Relaxed structures from a DFT study of these cases:
- Zn (P63/mmc)
- pseudomorphic Zn on V(100)

They can include metastable forms and reference structures, such as a clean host or a free molecule. Learned potentials proposed many of the starting structures, and made any amorphous part.

Whole layers (V10Zn, net moment 1.2 μB), relaxed in r2SCAN+rVV10 with the first 2 atoms held:
11
Lattice="2.9752 0 0 0 2.9752 0 0 0 35.4" pbc="T T F"
V 0 0 2
V 1.488 1.488 3.488
V 2.968 0 4.962
V 1.469 1.488 6.473
V 2.938 0 7.955
V 1.435 1.488 9.439
V 2.919 0 10.914
V 1.455 1.488 12.438
V 0.021 0 13.898
V 1.617 1.488 15.336
Zn 0.131 0 16.932

Whole layers (V10Zn), relaxed in PBEsol with the first 2 atoms held:
11
Lattice="2.9587 0 0 0 2.9587 0 0 0 35.2035" pbc="T T F"
V 0 0 1.989
V 1.479 1.479 3.468
V 0 0 4.905
V 1.481 1.479 6.422
V 0.004 0 7.894
V 1.487 1.48 9.375
V 0.01 0 10.834
V 1.492 1.48 12.361
V 0.014 0.001 13.816
V 1.494 1.48 15.181
Zn 0.015 0.001 16.773

Whole layers (V10Zn), relaxed in rev-vdW-DF2 with the first 2 atoms held:
11
Lattice="2.976 0 0 0 2.976 0 0 0 35.4096" pbc="T T F"
V 0 0 2
V 1.488 1.488 3.489
V 0 0 4.936
V 1.489 1.488 6.461
V 0.001 0 7.94
V 1.489 1.488 9.432
V 0.003 0 10.898
V 1.495 1.488 12.432
V 0.013 0 13.898
V 1.509 1.488 15.268
Zn 0.021 0 16.897

Whole layers (V10Zn, net moment 0.7 μB), relaxed in RPBE with the first 2 atoms held:
11
Lattice="3.0213 0 0 0 3.0213 0 0 0 35.9483" pbc="T T F"
V 0 0 2.031
V 1.511 1.511 3.542
V 0.002 0 5.019
V 1.515 1.51 6.559
V 0.006 0 8.063
V 1.518 1.51 9.575
V 0.009 0 11.067
V 1.523 1.51 12.623
V 0.014 3.021 14.109
V 1.528 1.51 15.506
Zn 0.017 3.021 17.165

Whole layers (V10Zn2, net moment 0.7 μB), relaxed in r2SCAN+rVV10 with the first 2 atoms held:
12
Lattice="2.9752 0 0 0 2.9752 0 0 0 35.4" pbc="T T F"
V 0 0 2
V 1.488 1.488 3.488
V 2.969 0 4.961
V 1.469 1.488 6.473
V 2.945 0 7.957
V 1.462 1.488 9.44
V 2.974 0 10.916
V 1.525 1.488 12.443
V 0.078 0 13.917
V 1.631 1.488 15.28
Zn 0.143 0 16.924
Zn 1.63 1.488 18.369

Whole layers (V10Zn2), relaxed in PBEsol with the first 2 atoms held:
12
Lattice="2.9587 0 0 0 2.9587 0 0 0 35.2035" pbc="T T F"
V 0 0 1.989
V 1.479 1.479 3.468
V 2.958 0 4.905
V 1.477 1.479 6.424
V 2.954 2.958 7.898
V 1.473 1.479 9.376
V 2.952 2.958 10.84
V 1.472 1.478 12.361
V 2.952 2.958 13.83
V 1.473 1.478 15.156
Zn 2.952 2.958 16.796
Zn 1.473 1.479 18.271

Whole layers (V10Zn2), relaxed in rev-vdW-DF2 with the first 2 atoms held:
12
Lattice="2.976 0 0 0 2.976 0 0 0 35.4096" pbc="T T F"
V 0 0 2
V 1.488 1.488 3.489
V 2.974 0 4.935
V 1.482 1.488 6.463
V 2.966 0 7.944
V 1.476 1.488 9.432
V 2.964 0 10.903
V 1.477 1.488 12.43
V 2.967 0 13.911
V 1.482 1.488 15.243
Zn 2.97 0 16.903
Zn 1.482 1.488 18.46

Whole layers (V10Zn2, net moment 0.5 μB), relaxed in RPBE with the first 2 atoms held:
12
Lattice="3.0213 0 0 0 3.0213 0 0 0 35.9483" pbc="T T F"
V 0 0 2.031
V 1.511 1.511 3.542
V 0 0 5.019
V 1.511 1.511 6.561
V 0.001 0 8.066
V 1.512 1.511 9.576
V 0.002 0 11.072
V 1.513 1.511 12.622
V 0.003 0 14.127
V 1.514 1.511 15.474
Zn 0.003 0 17.167
Zn 1.513 1.511 18.759

Whole layers (V10Zn3), relaxed in PBEsol with the first 2 atoms held:
13
Lattice="2.9587 0 0 0 2.9587 0 0 0 35.2035" pbc="T T F"
V 0 0 1.989
V 1.479 1.479 3.468
V 0.001 0 4.904
V 1.484 1.479 6.422
V 0.008 0 7.894
V 1.49 1.48 9.376
V 0.012 0.001 10.837
V 1.493 1.481 12.357
V 0.014 0.002 13.825
V 1.494 1.483 15.153
Zn 0.015 0.003 16.779
Zn 1.494 1.483 18.372
Zn 0.014 0.004 19.955

Whole layers (V10Zn3), relaxed in rev-vdW-DF2 with the first 2 atoms held:
13
Lattice="2.976 0 0 0 2.976 0 0 0 35.4096" pbc="T T F"
V 0 0 2.001
V 1.488 1.488 3.489
V 0.001 0 4.935
V 1.49 1.488 6.46
V 0.003 0 7.939
V 1.492 1.488 9.431
V 0.006 0 10.9
V 1.497 1.488 12.426
V 0.011 0 13.906
V 1.502 1.488 15.242
Zn 0.014 0 16.889
Zn 1.502 1.488 18.541
Zn 0.015 0 20.235

Whole layers (V10Zn3, net moment 0.5 μB), relaxed in RPBE with the first 2 atoms held:
13
Lattice="3.0213 0 0 0 3.0213 0 0 0 35.9483" pbc="T T F"
V 0 0 2.031
V 1.511 1.511 3.542
V 0.001 0 5.018
V 1.513 1.511 6.558
V 0.002 0 8.062
V 1.513 1.51 9.576
V 0.003 0 11.069
V 1.516 1.51 12.618
V 0.007 0 14.122
V 1.519 1.51 15.473
Zn 0.008 0 17.154
Zn 1.519 1.511 18.855
Zn 0.009 0 20.589

Whole layers (V10Zn3, net moment 0.8 μB), relaxed in r2SCAN+rVV10 with the first 2 atoms held:
13
Lattice="2.9752 0 0 0 2.9752 0 0 0 35.4" pbc="T T F"
V 0 0 2
V 1.488 1.488 3.488
V 2.971 0.001 4.962
V 1.474 1.491 6.472
V 2.949 0.008 7.953
V 1.457 1.5 9.442
V 2.954 0.017 10.915
V 1.494 1.509 12.441
V 0.046 0.024 13.92
V 1.606 1.513 15.274
Zn 0.116 0.026 16.899
Zn 1.601 1.513 18.475
Zn 0.114 0.026 20.023

Whole layers (V10Zn, net moment 3 μB), relaxed in r2SCAN+rVV10 with the first 2 atoms held:
11
Lattice="2.9752 0 0 0 2.9752 0 0 0 35.4" pbc="T T F"
V 0 0 2
V 1.488 1.488 3.488
V 0.002 0 4.962
V 1.491 1.488 6.482
V 0.004 0 7.953
V 1.493 1.488 9.423
V 0.006 0 10.947
V 1.495 1.488 12.425
V 0.008 0 13.798
Zn 1.496 1.488 15.392
V 0.009 0 17.01

Whole layers (V10Zn, net moment 2 μB), relaxed in PBEsol with the first 2 atoms held:
11
Lattice="2.9587 0 0 0 2.9587 0 0 0 35.2035" pbc="T T F"
V 0 0 1.989
V 1.479 1.479 3.468
V 2.957 0 4.9
V 1.475 1.479 6.426
V 2.953 0 7.892
V 1.472 1.479 9.348
V 2.949 0 10.868
V 1.469 1.48 12.334
V 2.948 0 13.692
Zn 1.468 1.48 15.26
V 2.947 0 16.795

Whole layers (V10Zn, net moment 2.1 μB), relaxed in rev-vdW-DF2 with the first 2 atoms held:
11
Lattice="2.976 0 0 0 2.976 0 0 0 35.4096" pbc="T T F"
V 0 0 2
V 1.488 1.488 3.489
V 2.973 0 4.93
V 1.48 1.488 6.464
V 2.964 0 7.939
V 1.474 1.488 9.404
V 2.96 0 10.933
V 1.471 1.488 12.411
V 2.96 0 13.772
Zn 1.473 1.488 15.372
V 2.963 0 16.944

Whole layers (V10Zn, net moment 2.8 μB), relaxed in RPBE with the first 2 atoms held:
11
Lattice="3.0213 0 0 0 3.0213 0 0 0 35.9483" pbc="T T F"
V 0 0 2.031
V 1.511 1.511 3.542
V 0 0 5.015
V 1.511 1.511 6.564
V 0 0 8.06
V 1.511 1.511 9.55
V 0.001 0 11.1
V 1.511 1.511 12.601
V 0.001 0 13.976
Zn 1.511 1.511 15.617
V 0.001 0 17.241
